Relaxed surfaces of Na2Pd6LaB2K (R-3m)

Miller indices refer to the conventional cell with roughly a = 5.6 Å, c = 57.6 Å. A slab's termination, or an adsorbate's site, needn't be the most stable one. Unless it was free, the lattice is the bulk crystal's, which may come from another functional.

A (0001) slab (4 B, 2 K, 2 La, 4 Na and 12 Pd atoms), relaxed in r2SCAN:
24
Lattice="5.6099 0 0 -2.8049 4.8583 0 0 0 31.9357" pbc="T T F"
Na 0 0 7.862
K 2.805 1.619 8.414
Pd 0 1.616 10.439
Pd -1.405 4.05 10.439
Pd 1.405 4.05 10.439
B 0 0 11.836
B 0 3.239 11.847
La 2.805 1.619 12.153
Pd 0 1.616 13.311
Pd -1.405 4.05 13.311
Pd 1.405 4.05 13.311
Na 0 0 15.975
Na 0 3.239 15.961
Pd 0 1.623 18.625
Pd -1.4 4.047 18.625
Pd 1.4 4.047 18.625
La 2.805 1.619 19.782
B 0 0 20.089
B 0 3.239 20.099
Pd 0 1.623 21.497
Pd -1.4 4.047 21.497
Pd 1.4 4.047 21.497
K 2.805 1.619 23.521
Na 0 3.239 24.073

A (10-11) slab (12 B, 6 K, 6 La, 12 Na and 36 Pd atoms), relaxed in r2SCAN:
72
Lattice="5.6099 0 0 -2.8049 19.9101 0 0 0 29.7311" pbc="T T F"
K -0.003 11.546 7.275
Pd 2.807 16.55 7.952
Pd 2.806 13.812 8.174
La 0.002 15.399 8.235
Na 2.805 7.333 8.296
Na 2.805 19.521 8.938
B 0 3.549 9.018
Pd 1.386 5.019 9.463
Pd 4.223 5.019 9.464
B 2.806 15.326 9.617
Na 2.801 11.354 9.738
Pd 1.399 2.244 9.784
Pd 4.21 2.244 9.784
Pd -1.397 16.919 10.321
Pd 1.399 16.918 10.321
B 2.805 3.76 10.385
Pd -1.386 14.029 10.597
Pd 1.388 14.029 10.597
Na 0 19.624 10.892
K 0 7.599 11.123
B 0.001 15.521 11.303
Pd 2.804 5.395 11.826
La -0.001 3.736 12.008
Pd 2.804 2.525 12.196
Pd 0.001 17.146 12.748
La 2.806 15.927 12.895
Pd 0.001 14.31 13.077
K 2.808 12.094 13.197
B 2.804 4.203 13.582
Na 2.805 0.1 14.082
Pd 1.404 5.705 14.242
Pd 4.203 5.705 14.242
Na -0.003 8.34 14.51
B 0.001 15.889 14.528
Pd 1.406 2.852 14.595
Pd 4.203 2.852 14.594
Pd -1.406 17.453 15.136
Pd 1.407 17.453 15.137
B -0.001 4.416 15.203
Na 0.003 11.965 15.221
Pd -1.404 14.6 15.489
Pd 1.407 14.6 15.489
Na 0 0.295 15.649
B 2.806 16.102 16.149
K 2.802 8.211 16.534
Pd -0.001 5.995 16.655
La 2.804 4.378 16.836
Pd -0.001 3.159 16.983
Pd 2.805 17.78 17.535
La 0.001 16.569 17.723
Pd 2.806 14.911 17.905
B -0.001 4.784 18.428
K 0 12.706 18.608
Na 0 0.681 18.839
Pd 1.386 6.276 19.134
Pd 4.221 6.276 19.134
B 2.805 16.545 19.346
Pd 1.397 3.387 19.41
Pd 4.211 3.387 19.41
Pd -1.399 18.061 19.947
Pd 1.4 18.061 19.947
Na 2.809 8.951 19.993
B 2.803 4.979 20.114
Pd -1.386 15.287 20.268
Pd 1.387 15.287 20.267
B 0 16.756 20.713
Na 2.805 0.785 20.793
Na 2.805 12.972 21.436
La -0.002 4.906 21.496
Pd 2.804 6.493 21.557
Pd 2.803 3.755 21.78
K 0.003 8.759 22.456

A (10-14) slab (12 B, 6 K, 6 La, 12 Na and 36 Pd atoms), relaxed in r2SCAN with the first 24 atoms held:
72
Lattice="5.6099 0 0 0 20.8746 0 0 0 28.9717" pbc="T T F"
B 2.805 1.401 12.438
Na 0 5.735 12.727
Pd 1.4 2.993 12.772
Pd 4.21 2.993 12.772
Pd 2.805 15.337 13.002
La 0 14.176 13.379
Pd 1.401 0.261 13.663
Pd 4.209 0.261 13.663
Na 2.805 18.367 13.715
Pd 2.805 12.607 13.894
B 0 1.911 13.976
K 2.805 5.84 14.397
K 0 10.512 14.575
B 2.805 14.441 14.996
Pd 0 3.745 15.077
Pd 1.404 16.09 15.308
Pd 4.206 16.09 15.308
Na 0 18.86 15.257
La 2.805 2.176 15.593
Pd 0 1.014 15.97
Na 2.805 10.616 16.244
Pd 1.405 13.359 16.199
Pd 4.205 13.359 16.199
B 0 14.95 16.533
Na 2.805 20.281 6.618
B 0 20.743 8.051
Pd 1.387 1.404 8.234
Pd 4.223 1.404 8.234
Pd 0 13.79 8.411
Na 0 16.87 8.831
La 2.805 12.759 8.911
Pd 1.392 19.588 9.076
Pd 4.218 19.588 9.076
Pd 0 11.158 9.216
K 0 4.275 9.331
K 2.805 8.853 9.306
B 2.805 0.338 9.387
B 0 12.936 10.298
Pd 2.805 2.228 10.481
Pd 1.407 14.636 10.667
Pd 4.203 14.636 10.667
Na 2.805 17.377 10.658
La 0 0.677 10.961
Pd 2.805 20.357 11.384
Na 0 9.148 11.462
Pd 1.419 11.868 11.525
Pd 4.191 11.868 11.525
B 2.805 13.463 11.915
B 0 2.889 17.057
Pd 1.386 4.484 17.446
Pd 4.224 4.484 17.446
Na 2.805 7.203 17.51
Pd 0 16.87 17.587
La 2.805 15.675 18.011
Pd 1.398 1.716 18.304
Pd 4.211 1.716 18.304
Na 0 19.849 18.314
Pd 0 14.124 18.491
B 2.805 3.416 18.673
K 2.805 12.077 19.641
B 0 16.014 19.585
K 0 7.499 19.666
Pd 2.805 5.194 19.755
Pd 1.413 17.639 19.896
Pd 4.197 17.639 19.896
La 0 3.593 20.061
Na 2.805 20.357 20.14
Pd 2.805 2.562 20.56
Pd 1.418 14.947 20.737
Pd 4.192 14.947 20.737
B 2.805 16.483 20.92
Na 0 16.945 22.354

A (01-12) slab (12 B, 6 K, 6 La, 12 Na and 36 Pd atoms), relaxed in r2SCAN with the first 42 atoms held:
72
Lattice="5.6099 0 0 0 20.1067 0 0 0 32.5145" pbc="T T F"
Na 0 18.015 12.261
Pd 1.4 3.498 12.354
Pd 4.21 3.498 12.354
K 2.805 10.131 12.615
B 0 1.984 12.926
Pd 0 12.304 12.973
La 2.805 13.935 13.236
Pd 0 15.14 13.434
Na 0 5.955 13.574
Na 0 9.457 14.146
Pd 0 0.271 14.285
La 2.805 1.476 14.484
Pd 0 3.107 14.747
B 0 13.427 14.794
K 2.805 5.28 15.105
Pd 1.4 11.914 15.366
Pd 4.21 11.914 15.366
Na 0 17.503 15.459
Pd 1.401 14.749 15.829
Pd 4.209 14.749 15.829
B 0 1.455 16.121
B 2.805 13.174 16.393
Pd 1.404 19.986 16.686
Pd 4.206 19.986 16.686
Pd 1.405 2.715 17.149
Pd 4.205 2.715 17.149
Na 2.805 17.232 17.056
K 0 9.348 17.41
B 2.805 1.201 17.721
Pd 2.805 11.522 17.767
La 0 13.153 18.031
Pd 2.805 14.357 18.229
Na 2.805 5.172 18.369
Na 2.805 8.674 18.94
Pd 2.805 19.596 19.08
La 0 0.693 19.279
Pd 2.805 2.324 19.542
B 2.805 12.645 19.589
K 0 4.498 19.9
Pd 1.405 11.131 20.16
Pd 4.205 11.131 20.16
Na 2.805 16.721 20.254
K 0 11.611 6.485
Pd 2.805 13.258 8.082
La 0 14.78 8.629
Pd 2.805 15.932 8.669
Na 2.805 10.553 9.005
B 2.805 14.276 9.909
Na 2.805 18.493 10.448
Pd 1.387 12.764 10.505
Pd 4.222 12.764 10.505
Pd 1.403 15.603 11.052
Pd 4.207 15.603 11.052
B 2.805 2.204 11.574
B 0 13.98 11.604
Pd 1.41 0.722 11.91
Pd 4.2 0.722 11.91
Pd 1.395 13.907 20.605
Pd 4.215 13.907 20.605
B 2.805 0.648 20.91
B 0 12.425 20.941
Pd 1.402 19.132 21.462
Pd 4.207 19.132 21.462
Pd 1.417 1.865 22.01
Pd 4.192 1.865 22.01
Na 0 16.242 22.067
B 0 0.352 22.606
Na 0 4.075 23.51
Pd 0 18.803 23.846
La 2.805 19.955 23.886
Pd 0 1.37 24.433
K 2.805 3.017 26.029

A (11-26) slab (16 B, 8 K, 8 La, 16 Na and 48 Pd atoms), relaxed in r2SCAN with the first 48 atoms held:
96
Lattice="9.7166 0 0 3.2389 20.6218 0 0 0 29.4383" pbc="T T F"
B 6.478 10.548 12.248
B 9.717 10.556 12.25
Pd 3.242 20.599 12.174
La 3.239 10.789 12.316
Pd 8.095 11.964 12.648
Pd 5.667 17.453 12.74
Pd 10.525 17.452 12.743
K 4.858 2.096 12.773
Na 1.619 2.499 12.887
Pd 5.67 8.819 13.213
Pd 10.528 8.817 13.218
Na 6.478 14.522 13.371
Na 9.717 14.513 13.368
Pd 5.666 20.218 13.521
Pd 10.525 20.216 13.526
Na 1.619 5.914 13.852
K 8.097 6.317 13.966
Pd 5.669 11.583 13.996
Pd 10.527 11.582 13.999
Pd 8.099 17.071 14.091
La 3.239 18.246 14.424
B 6.478 18.479 14.49
B 9.717 18.487 14.492
Pd 3.236 8.436 14.565
B 1.619 9.785 14.947
B 4.858 9.792 14.949
Pd 8.1 19.836 14.873
La 8.097 10.026 15.015
Pd 3.237 11.201 15.347
Pd 5.667 16.689 15.443
Pd 10.525 16.69 15.439
K 9.717 1.333 15.472
Na 6.478 1.736 15.586
Pd 5.67 8.054 15.917
Pd 10.528 8.056 15.912
Na 4.858 13.75 16.067
Na 11.336 13.759 16.07
Pd 5.666 19.453 16.225
Pd 10.525 19.455 16.22
Na 6.478 5.151 16.551
K 3.239 5.554 16.665
Pd 5.669 10.819 16.698
Pd 10.527 10.82 16.695
Pd 3.241 16.308 16.791
La 8.097 17.483 17.123
B 4.858 17.724 17.191
B 11.336 17.716 17.189
Pd 8.094 7.673 17.264
Na 3.033 11.976 7.13
K 2.572 7.707 7.325
Pd 10.331 10.3 7.95
Pd 10.455 13.014 8.663
K 8.099 7.388 9.319
Pd 3.194 9.977 9.278
B 11.255 11.316 9.491
B 4.716 11.287 9.711
La 8.152 11.452 9.695
Pd 3.221 12.698 9.923
Pd 5.671 18.26 10.15
Pd 5.674 9.609 10.505
Na 4.949 15.255 10.532
Na 11.244 15.373 10.542
Pd 10.482 9.535 10.552
Pd 2.597 0.317 10.929
Na 3.54 7.487 11.339
Pd 5.687 12.324 11.253
Pd 10.481 12.358 11.312
Pd 3.212 17.899 11.402
B 4.873 19.295 11.741
La 8.002 18.95 11.811
Pd 8.087 9.193 11.91
B 11.46 19.2 11.985
B 9.592 9.072 17.454
Pd 3.249 19.079 17.529
La 3.334 9.322 17.627
B 6.463 8.977 17.697
Pd 8.124 10.373 18.036
Na 4.557 0.163 18.099
Pd 10.571 15.914 18.126
Pd 5.649 15.948 18.185
Pd 5.5 7.333 18.509
Na 9.808 12.899 18.896
Na 6.387 13.017 18.906
Pd 5.662 18.663 18.934
Pd 10.571 18.737 18.887
Pd 5.665 10.012 19.288
Pd 8.115 15.574 19.516
La 3.184 16.82 19.743
B 6.62 16.985 19.728
B 9.797 16.956 19.947
K 9.715 0.262 20.119
Pd 8.142 18.295 20.161
Pd 10.597 15.258 20.775
Pd 10.721 17.972 21.489
K 8.764 20.565 22.114
Na 8.303 16.296 22.308

A (02-21) slab (20 B, 10 K, 10 La, 20 Na and 60 Pd atoms), relaxed in r2SCAN with the first 68 atoms held:
120
Lattice="5.6099 0 0 -2.8049 39.7212 0 0 0 30.833" pbc="T T F"
Na 2.805 39.462 12.181
B 0 3.85 12.348
K 0 11.841 12.674
Pd 2.805 14.042 12.767
La 0 15.692 12.831
Pd -1.405 33.902 12.763
Pd 1.405 33.902 12.763
Pd 2.805 16.912 12.883
Pd -1.404 36.773 12.88
Pd 1.404 36.773 12.88
Pd 1.404 2.354 13.099
Pd 4.206 2.354 13.099
Pd 2.805 22.215 13.096
La 0 23.435 13.147
Pd 1.405 5.225 13.216
Pd 4.205 5.225 13.216
Pd 2.805 25.085 13.212
K 0 27.286 13.304
B 0 35.277 13.631
Na 0 39.386 13.798
B 2.805 3.791 13.967
Na 2.805 7.811 14.131
Na 2.805 11.356 14.275
B 2.805 15.376 14.439
Na 2.805 19.503 14.608
B 2.805 23.611 14.775
K 2.805 31.603 15.101
Pd 1.405 13.943 15.19
Pd 4.205 13.943 15.19
Pd 0 33.803 15.194
Pd 1.404 16.813 15.307
Pd 4.206 16.813 15.307
La 2.805 35.454 15.259
Pd 0 36.674 15.31
Pd 2.805 2.255 15.523
Pd -1.401 22.116 15.526
Pd 1.401 22.116 15.526
La 0 3.475 15.574
Pd 2.805 5.126 15.639
Pd -1.4 24.986 15.643
Pd 1.4 24.986 15.643
K 0 7.326 15.732
B 0 15.318 16.058
Na 0 19.426 16.225
B 0 23.553 16.394
Na 0 27.573 16.558
Na 0 31.118 16.702
B 0 35.138 16.866
Na 0 39.264 17.035
B 2.805 3.652 17.202
K 2.805 11.643 17.528
Pd 0 13.843 17.621
Pd -1.4 33.704 17.617
Pd 1.4 33.704 17.617
La 2.805 15.494 17.686
Pd 0 16.714 17.737
Pd -1.401 36.575 17.734
Pd 1.401 36.575 17.734
Pd 0 22.017 17.95
Pd 1.401 2.156 17.953
Pd 4.209 2.156 17.953
La 2.805 23.237 18.002
Pd 1.4 5.027 18.07
Pd 4.21 5.027 18.07
Pd 0 24.887 18.066
K 2.805 27.088 18.159
B 2.805 35.079 18.485
Na 2.805 39.188 18.652
K 2.803 12.608 6.379
Pd -0.001 14.412 7.8
Pd 0 17.133 8.062
La 2.805 15.989 8.16
Na -0.001 11.839 9.032
K -0.001 31.809 9.31
B 0 15.641 9.495
Na 0.001 19.881 9.497
B 0 23.775 10.165
Pd 1.417 14.209 10.263
Pd 4.192 14.209 10.263
Na 2.804 27.67 10.306
Pd 2.804 33.999 10.322
Pd 1.404 17.097 10.467
Pd 4.206 17.097 10.467
Pd 2.805 36.767 10.481
La 0 35.558 10.586
Pd -1.398 22.355 10.678
Pd 1.398 22.354 10.678
Pd -1.379 25.15 10.86
Pd 1.379 25.15 10.86
B 2.805 15.545 11.208
Na 2.806 19.674 11.403
B 2.805 23.741 11.516
Na 2.804 31.37 11.641
B 2.805 35.317 11.941
B 0 3.612 18.892
Na 0 7.559 19.192
B 0 15.188 19.317
Na -0.001 19.255 19.43
B 0 23.384 19.625
Pd 1.426 13.779 19.973
Pd 4.184 13.779 19.973
La 2.805 3.371 20.247
Pd 1.407 16.575 20.155
Pd 4.203 16.574 20.155
Pd 0 2.162 20.352
Pd -1.402 21.832 20.366
Pd 1.401 21.832 20.366
Pd 0.001 4.93 20.511
Na 0 11.259 20.527
Pd -1.387 24.72 20.57
Pd 1.388 24.72 20.57
B 2.805 15.154 20.668
Na 2.804 19.048 21.336
B 2.805 23.287 21.338
K 2.806 7.12 21.523
Na 2.806 27.09 21.801
La 0 22.94 22.673
Pd 2.804 21.796 22.771
Pd 2.806 24.517 23.033
K 0.001 26.321 24.454

A (11-23) slab (16 B, 8 K, 8 La, 16 Na and 48 Pd atoms), relaxed in r2SCAN with the first 46 atoms held:
96
Lattice="9.7166 0 0 -1.6194 20.0414 0 0 0 28.291" pbc="T T F"
Pd 2.428 0.861 11.741
Pd 7.286 0.861 11.738
K 3.239 10.426 11.675
Pd 8.094 12.606 11.983
Pd 2.428 3.705 12.144
Pd 7.286 3.706 12.139
B 0 14.002 12.181
B 6.478 13.994 12.18
La 3.239 14.242 12.215
Pd 8.095 15.451 12.385
Na 0 18.073 12.756
Na 6.478 18.084 12.758
Pd 0.002 0.665 13.128
La 4.858 1.873 13.299
B 1.619 2.121 13.334
B 8.097 2.114 13.333
Pd 0.811 12.41 13.375
Pd 5.67 12.411 13.369
Pd 0.003 3.509 13.53
K 4.858 5.69 13.839
Pd 0.811 15.255 13.776
Pd 5.669 15.255 13.772
Na 1.619 6.105 13.897
Na 1.619 9.618 14.394
Pd 2.428 0.469 14.515
Pd 7.286 0.468 14.519
K 8.097 10.033 14.452
Pd 3.236 12.214 14.761
Pd 2.428 3.313 14.916
Pd 7.286 3.313 14.922
B 1.619 13.602 14.957
B 4.858 13.609 14.958
La 8.097 13.85 14.992
Pd 3.237 15.058 15.163
Na 1.619 17.691 15.535
Na 4.858 17.681 15.533
Pd 4.86 0.272 15.906
La 0 1.481 16.076
B 3.239 1.721 16.11
B 6.478 1.729 16.111
Pd 0.811 12.018 16.147
Pd 5.67 12.017 16.152
Pd 4.861 3.117 16.308
Pd 0.811 14.862 16.55
K 0 5.297 16.616
Pd 5.669 14.862 16.553
K 3.281 14.778 6.55
Pd 0.516 13.279 7.926
Na 1.801 10.71 8.214
Pd 0.75 16.013 8.296
Pd 7.334 1.297 9.065
Pd 3.165 13.06 9.269
B 1.529 14.416 9.324
Pd 7.396 4.06 9.453
La 8.125 14.605 9.541
B 4.706 14.397 9.578
Pd 3.219 15.834 9.602
Na 5.441 6.368 9.751
Na 8.06 10.845 9.751
Na 1.514 18.571 9.836
Na 4.924 18.442 9.873
Pd 4.842 1.092 10.347
B 6.503 2.515 10.489
La -0.084 2.279 10.636
Pd 0.732 12.772 10.587
Pd 5.678 12.848 10.561
B 3.355 2.453 10.752
Pd 4.863 3.831 10.814
K -0.37 6.274 11.049
Pd 5.67 15.642 10.97
Pd 0.773 15.659 11.008
K 3.609 9.449 17.242
Pd 2.466 0.064 17.283
Pd 7.285 0.081 17.321
Pd 8.093 11.892 17.477
B -0.116 13.271 17.539
Pd 7.277 2.875 17.73
Pd 2.506 2.951 17.704
La 3.323 13.444 17.655
B 6.452 13.208 17.802
Pd 8.114 14.631 17.944
Na 6.412 17.323 18.418
Na 4.895 4.878 18.54
Na 7.514 9.355 18.54
Na 0.105 17.193 18.455
B 8.25 1.326 18.713
Pd -1.599 19.93 18.689
La 4.831 1.118 18.75
Pd 5.559 11.663 18.838
B 1.71 1.307 18.967
Pd 0.074 2.663 19.022
Pd 5.621 14.426 19.227
Pd 0.869 19.751 19.995
Na 1.438 5.013 20.077
Pd 2.723 2.444 20.365
K -0.042 0.945 21.741

A (11-20) slab (16 B, 8 K, 8 La, 16 Na and 48 Pd atoms), relaxed in r2SCAN with the first 40 atoms held:
96
Lattice="9.7166 0 0 3.2389 19.8441 0 0 0 26.8564" pbc="T T F"
Na 8.097 0.005 12.026
Pd 9.719 2.654 12.026
La 4.858 3.874 12.026
B 1.619 4.125 12.026
B 8.097 4.117 12.026
Pd 9.72 5.526 12.026
K 4.858 7.729 12.026
Na 1.619 8.148 12.026
Na 11.336 11.696 12.026
K 8.097 12.115 12.026
Pd 3.236 14.318 12.026
B 4.858 15.727 12.026
B 11.336 15.719 12.026
La 8.097 15.97 12.026
Pd 3.237 17.191 12.026
Na 4.858 19.839 12.026
Pd 2.428 2.654 13.427
Pd 7.286 2.654 13.43
Pd 2.428 5.526 13.426
Pd 7.286 5.526 13.431
Pd 5.67 14.318 13.431
Pd 10.528 14.318 13.426
Pd 5.669 17.191 13.43
Pd 10.527 17.191 13.427
Na 3.239 0.005 14.831
Pd 4.86 2.654 14.831
La 9.717 3.874 14.831
B 3.239 4.117 14.831
B 6.478 4.125 14.831
Pd 4.861 5.526 14.831
K 9.717 7.729 14.831
Na 6.478 8.148 14.831
Na 6.478 11.696 14.831
K 3.239 12.115 14.831
Pd 8.094 14.318 14.831
B 6.478 15.719 14.831
B 9.717 15.727 14.831
La 3.239 15.97 14.831
Pd 8.095 17.191 14.831
Na 9.717 19.839 14.831
Pd 7.324 2.684 7.929
Pd 7.405 5.472 7.93
Pd 5.55 14.372 7.93
Pd 5.631 17.16 7.929
Na 5.56 7.882 7.984
Na 7.395 11.962 7.984
Na 3.134 0.079 9.063
Na 9.822 19.766 9.063
Pd 4.848 2.67 9.236
B 6.516 4.09 9.184
B 6.44 15.754 9.184
Pd 8.108 17.174 9.236
La 9.631 3.886 9.318
Pd 4.878 5.45 9.311
K 9.282 7.93 9.271
K 3.673 11.914 9.271
Pd 8.078 14.394 9.311
La 3.324 15.959 9.318
B 3.358 4.081 9.416
B 9.597 15.763 9.416
Pd 7.314 2.601 10.638
Pd 2.402 2.657 10.602
Pd 2.392 5.501 10.59
Pd 7.323 5.514 10.635
Pd 5.632 14.33 10.635
Pd 10.563 14.343 10.59
Pd 5.642 17.243 10.638
Pd 10.553 17.188 10.602
Pd 2.455 2.601 16.218
Pd 2.465 5.514 16.221
Pd 10.491 14.33 16.221
Pd 10.5 17.243 16.218
Pd 7.261 2.657 16.254
Pd 7.251 5.501 16.267
Pd 5.705 14.343 16.267
Pd 5.695 17.188 16.254
B 8.217 4.081 17.44
B 4.739 15.763 17.44
La 4.773 3.886 17.538
Pd 9.736 5.45 17.546
Pd 3.219 14.394 17.546
La 8.183 15.959 17.538
Pd 9.706 2.67 17.62
K 4.424 7.93 17.586
K 8.531 11.914 17.586
Pd 3.249 17.174 17.62
B 1.658 4.09 17.673
B 11.298 15.754 17.673
Na 7.992 0.079 17.793
Na 4.964 19.766 17.793
Pd 2.466 2.684 18.928
Pd 2.547 5.472 18.926
Na 10.419 7.882 18.873
Na 2.537 11.962 18.873
Pd 10.409 14.372 18.926
Pd 10.489 17.16 18.928

A (11-29) slab (16 B, 8 K, 8 La, 16 Na and 48 Pd atoms), relaxed in r2SCAN with the first 58 atoms held:
96
Lattice="9.7166 0 0 -1.6194 21.5545 0 0 0 30.2796" pbc="T T F"
Pd 5.666 16.239 12.135
B 0 5.719 12.241
B 6.478 5.712 12.238
La 3.239 5.942 12.336
Pd 3.241 13.047 12.302
Pd 8.095 7.066 12.813
La 8.097 14.171 12.779
B 1.619 14.395 12.874
B 4.858 14.402 12.877
Pd 0.811 3.873 12.985
Pd 5.67 3.875 12.98
Na 1.619 0.913 13.25
K 8.097 1.298 13.414
Pd 3.242 15.692 13.424
Pd 0.809 12.499 13.595
Pd 5.667 12.5 13.592
Na 0 9.504 13.847
Na 6.478 9.514 13.851
Pd 0.811 6.518 14.105
Pd 5.669 6.519 14.102
Pd 3.236 3.326 14.273
K 8.097 17.72 14.284
Na 4.858 18.105 14.447
Pd 0.808 15.144 14.717
Pd 5.666 15.146 14.713
B 1.619 4.617 14.821
B 4.858 4.624 14.824
La 8.097 4.847 14.918
Pd 8.099 11.952 14.885
Pd 3.237 5.971 15.395
La 3.239 13.076 15.361
B 0 13.307 15.459
B 6.478 13.3 15.456
Pd 0.811 2.78 15.562
Pd 5.67 2.778 15.567
Na 4.858 21.372 15.832
K 3.239 0.203 15.996
Pd 8.1 14.597 16.006
Pd 0.809 11.405 16.174
Pd 5.667 11.404 16.177
Na 1.619 8.419 16.433
Na 4.858 8.409 16.429
Pd 0.811 5.424 16.685
Pd 5.669 5.423 16.688
Pd 8.094 2.231 16.856
K 3.239 16.625 16.866
Na 0 17.01 17.03
Pd 5.666 14.048 17.3
Pd 0.808 14.051 17.295
B 0 3.529 17.406
B 6.478 3.522 17.403
La 3.239 3.752 17.501
Pd 3.241 10.857 17.467
La 8.097 11.981 17.944
Pd 8.095 4.876 17.977
B 1.619 12.205 18.038
B 4.858 12.211 18.041
Pd 5.67 1.685 18.145
Na 3.045 7.988 7.361
Pd 0.59 6.272 7.929
K 8.167 3.719 8.148
Pd 3.149 5.7 9.126
Pd 0.76 8.817 9.062
B 1.523 6.99 9.621
B 4.69 6.863 9.815
La 8.16 7.181 9.874
K 2.527 2.619 9.967
Pd 3.228 8.245 10.267
Pd 0.691 5.094 10.377
Pd 5.648 5.09 10.359
Na 6.003 2.196 10.737
Na 4.987 10.64 11.119
Na 1.52 10.792 11.178
Pd 5.741 13.652 11.153
Pd 5.681 7.628 11.507
Pd 8.068 4.421 11.644
Pd 0.783 7.687 11.589
Pd 3.268 13.502 18.636
Pd 0.837 10.236 18.691
Pd 5.655 10.295 18.772
Pd 5.595 4.272 19.126
Na 0.1 7.131 19.101
Na 6.349 7.284 19.16
Na 5.333 15.727 19.543
Pd 0.929 12.829 19.903
Pd 5.688 12.833 19.921
Pd 8.108 9.678 20.013
K -0.908 15.304 20.312
La 3.176 10.742 20.405
B 6.646 11.06 20.464
B 0.096 10.933 20.659
Pd 0.859 9.107 21.217
Pd 8.187 12.223 21.153
K 3.169 14.204 22.132
Pd 1.03 11.651 22.35
Na 8.291 9.935 22.919
